Relaxed structures from a DFT study of B2 adsorbed on Al/Co-terminated CoAl(110)

They can include metastable forms and reference structures, such as a clean host or a free molecule. Learned potentials proposed many of the starting structures, and made any amorphous part.

A slab (Al32B2Co32), relaxed in rev-vdW-DF2 with the first 32 atoms held:
66
Lattice="9.8332 0 0 -3.2777 9.2708 0 0 0 20" pbc="T T F"
Al 0 0 6
Co 2.458 0 6
Al 4.917 0 6
Co 7.375 0 6
Co -0.819 2.318 6
Al 1.639 2.318 6
Co 4.097 2.318 6
Al 6.555 2.318 6
Al -1.639 4.635 6
Co 0.819 4.635 6
Al 3.278 4.635 6
Co 5.736 4.635 6
Co -2.458 6.953 6
Al 0 6.953 6
Co 2.458 6.953 6
Al 4.917 6.953 6
Co 0.819 1.159 8.007
Al 3.278 1.159 8.007
Co 5.736 1.159 8.007
Al 8.194 1.159 8.007
Al 0 3.477 8.007
Co 2.458 3.477 8.007
Al 4.917 3.477 8.007
Co 7.375 3.477 8.007
Co -0.819 5.794 8.007
Al 1.639 5.794 8.007
Co 4.097 5.794 8.007
Al 6.555 5.794 8.007
Al -1.639 8.112 8.007
Co 0.819 8.112 8.007
Al 3.278 8.112 8.007
Co 5.736 8.112 8.007
Al 6.498 2.237 9.916
Al -1.583 4.714 9.915
Al 0.011 0.002 10.012
Co 7.37 0 10.022
Al 1.639 2.306 10.012
Co 4.099 2.314 10.022
Co 8.991 2.333 10.017
Co 0.817 4.639 10.023
Al 3.276 4.647 10.011
Co 5.758 4.619 10.017
Co -2.454 6.952 10.023
Co 2.44 6.966 10.021
Al 4.905 6.95 10.012
Co -0.802 9.258 10.021
Al 4.921 0.006 10.078
Al -0.004 6.947 10.078
Co 7.374 3.475 11.636
Co 0.857 1.131 11.939
Co 2.458 3.477 11.92
Co 4.059 5.821 11.939
Co 5.736 8.112 11.921
Co 0.819 8.112 12.008
Co 5.916 1.415 12.143
Co -1.002 5.536 12.144
Al 8.295 1.103 12.179
Al 3.323 1.174 12.164
Al 0.087 3.401 12.178
Al 4.83 3.552 12.178
Al 1.594 5.779 12.163
Al 6.455 5.851 12.178
Al -1.638 8.065 12.163
Al 3.277 8.159 12.164
B 6.863 2.754 13.288
B 7.886 4.199 13.288

A slab (Al32B2Co32), relaxed in rev-vdW-DF2 with the first 32 atoms held:
66
Lattice="9.8332 0 0 -3.2777 9.2708 0 0 0 20" pbc="T T F"
Al 0 0 6
Co 2.458 0 6
Al 4.917 0 6
Co 7.375 0 6
Co -0.819 2.318 6
Al 1.639 2.318 6
Co 4.097 2.318 6
Al 6.555 2.318 6
Al -1.639 4.635 6
Co 0.819 4.635 6
Al 3.278 4.635 6
Co 5.736 4.635 6
Co -2.458 6.953 6
Al 0 6.953 6
Co 2.458 6.953 6
Al 4.917 6.953 6
Co 0.819 1.159 8.007
Al 3.278 1.159 8.007
Co 5.736 1.159 8.007
Al 8.194 1.159 8.007
Al 0 3.477 8.007
Co 2.458 3.477 8.007
Al 4.917 3.477 8.007
Co 7.375 3.477 8.007
Co -0.819 5.794 8.007
Al 1.639 5.794 8.007
Co 4.097 5.794 8.007
Al 6.555 5.794 8.007
Al -1.639 8.112 8.007
Co 0.819 8.112 8.007
Al 3.278 8.112 8.007
Co 5.736 8.112 8.007
Al 1.593 9.214 9.913
Co 2.44 0.005 9.999
Al 9.818 0.037 10.006
Co -0.803 2.343 10.035
Al 1.673 2.345 10
Co 4.134 2.298 10.019
Al 3.306 4.625 9.968
Co 5.766 4.638 10.036
Al -1.622 4.656 9.986
Co 0.843 4.654 9.979
Co 2.452 6.923 9.993
Al -0.016 6.953 9.999
Co 7.347 6.982 10.022
Co 4.06 9.266 10.043
Al 6.595 2.324 10.111
Al 4.908 6.962 10.069
Co 5.534 0.816 11.896
Co 0.938 1.187 11.909
Co 2.605 3.525 11.915
Co 4.083 5.644 11.943
Co -0.845 5.833 11.916
Co 0.767 8.095 11.911
Co 5.639 8.392 11.986
B 7.408 0.432 12.132
Al 0.177 3.553 12.08
Co 7.579 3.73 12.073
Al -1.659 8.133 12.147
Al 3.234 1.178 12.199
Al 5.07 3.361 12.168
Al 1.591 5.784 12.15
Al 6.491 5.926 12.177
Al 3.189 7.828 12.219
B 6.896 2.033 12.485
Al 8.904 1.488 13.13

A slab (Al32B2Co32), relaxed in rev-vdW-DF2 with the first 32 atoms held:
66
Lattice="9.8332 0 0 -3.2777 9.2708 0 0 0 20" pbc="T T F"
Al 0 0 6
Co 2.458 0 6
Al 4.917 0 6
Co 7.375 0 6
Co -0.819 2.318 6
Al 1.639 2.318 6
Co 4.097 2.318 6
Al 6.555 2.318 6
Al -1.639 4.635 6
Co 0.819 4.635 6
Al 3.278 4.635 6
Co 5.736 4.635 6
Co -2.458 6.953 6
Al 0 6.953 6
Co 2.458 6.953 6
Al 4.917 6.953 6
Co 0.819 1.159 8.007
Al 3.278 1.159 8.007
Co 5.736 1.159 8.007
Al 8.194 1.159 8.007
Al 0 3.477 8.007
Co 2.458 3.477 8.007
Al 4.917 3.477 8.007
Co 7.375 3.477 8.007
Co -0.819 5.794 8.007
Al 1.639 5.794 8.007
Co 4.097 5.794 8.007
Al 6.555 5.794 8.007
Al -1.639 8.112 8.007
Co 0.819 8.112 8.007
Al 3.278 8.112 8.007
Co 5.736 8.112 8.007
Co 2.447 0.004 10.027
Al 4.914 0.013 10.006
Al 1.627 2.316 10.015
Co 4.062 2.34 10.02
Al 6.524 2.296 9.963
Co 8.99 2.283 9.967
Co 0.828 4.617 10.033
Co 5.738 4.642 9.998
Al 8.188 4.639 10.04
Al 3.295 4.674 9.996
Co -2.417 6.943 10.036
Co 2.475 6.975 9.991
Al 4.944 6.965 10.002
Al -3.271 9.262 10.028
Co 4.105 9.267 9.99
Al 0.018 6.943 10.056
Co 5.702 1.196 11.927
Co 7.16 3.386 11.893
Co 4.186 5.847 11.92
Co 5.783 8.086 11.947
Co 0.835 8.192 11.94
Co 0.848 1.236 12.035
Al -0.427 3.323 12.041
Co 2.446 3.571 11.976
Co -0.632 5.706 12.078
Al 6.638 5.766 12.146
Al 1.791 5.996 12.131
Al 3.312 8.172 12.139
Al 8.148 1.078 12.168
Al 3.271 1.193 12.188
Al 4.838 3.493 12.165
Al -1.598 8.107 12.173
B 0.961 4.377 13.117
B 1.234 2.724 13.203

A slab (Al32B2Co32), relaxed in rev-vdW-DF2 with the first 32 atoms held:
66
Lattice="9.8332 0 0 -3.2777 9.2708 0 0 0 20" pbc="T T F"
Al 0 0 6
Co 2.458 0 6
Al 4.917 0 6
Co 7.375 0 6
Co -0.819 2.318 6
Al 1.639 2.318 6
Co 4.097 2.318 6
Al 6.555 2.318 6
Al -1.639 4.635 6
Co 0.819 4.635 6
Al 3.278 4.635 6
Co 5.736 4.635 6
Co -2.458 6.953 6
Al 0 6.953 6
Co 2.458 6.953 6
Al 4.917 6.953 6
Co 0.819 1.159 8.007
Al 3.278 1.159 8.007
Co 5.736 1.159 8.007
Al 8.194 1.159 8.007
Al 0 3.477 8.007
Co 2.458 3.477 8.007
Al 4.917 3.477 8.007
Co 7.375 3.477 8.007
Co -0.819 5.794 8.007
Al 1.639 5.794 8.007
Co 4.097 5.794 8.007
Al 6.555 5.794 8.007
Al -1.639 8.112 8.007
Co 0.819 8.112 8.007
Al 3.278 8.112 8.007
Co 5.736 8.112 8.007
Co 2.424 0.022 10.02
Co -0.81 2.299 10.032
Co 4.099 2.324 9.998
Al 6.55 2.322 10.04
Al 1.655 2.356 9.996
Al 3.305 4.648 10.002
Co 5.777 4.625 10.036
Co 0.836 4.657 9.991
Co 2.466 6.95 9.99
Al 4.923 6.944 10.028
Al -0.003 6.966 10.006
Co 7.364 6.957 10.027
Al 1.608 9.249 9.963
Co 4.073 9.236 9.967
Al 6.544 9.269 10.015
Al -1.621 4.625 10.056
Co 5.522 1.067 11.894
Co 2.548 3.53 11.92
Co 4.144 5.768 11.947
Co -0.804 5.874 11.94
Co 0.786 8.149 11.927
Al 7.769 1.005 12.04
Co 0.808 1.253 11.977
Co 5.765 8.19 12.035
Al 4.999 3.448 12.146
Co 7.562 3.388 12.079
Al 0.152 3.677 12.131
Al 1.672 5.855 12.138
Al 3.2 1.175 12.163
Al 6.596 5.789 12.172
Al 3.233 8.031 12.168
Al -1.645 8.146 12.187
B -0.677 2.058 13.12
B 9.427 0.406 13.204
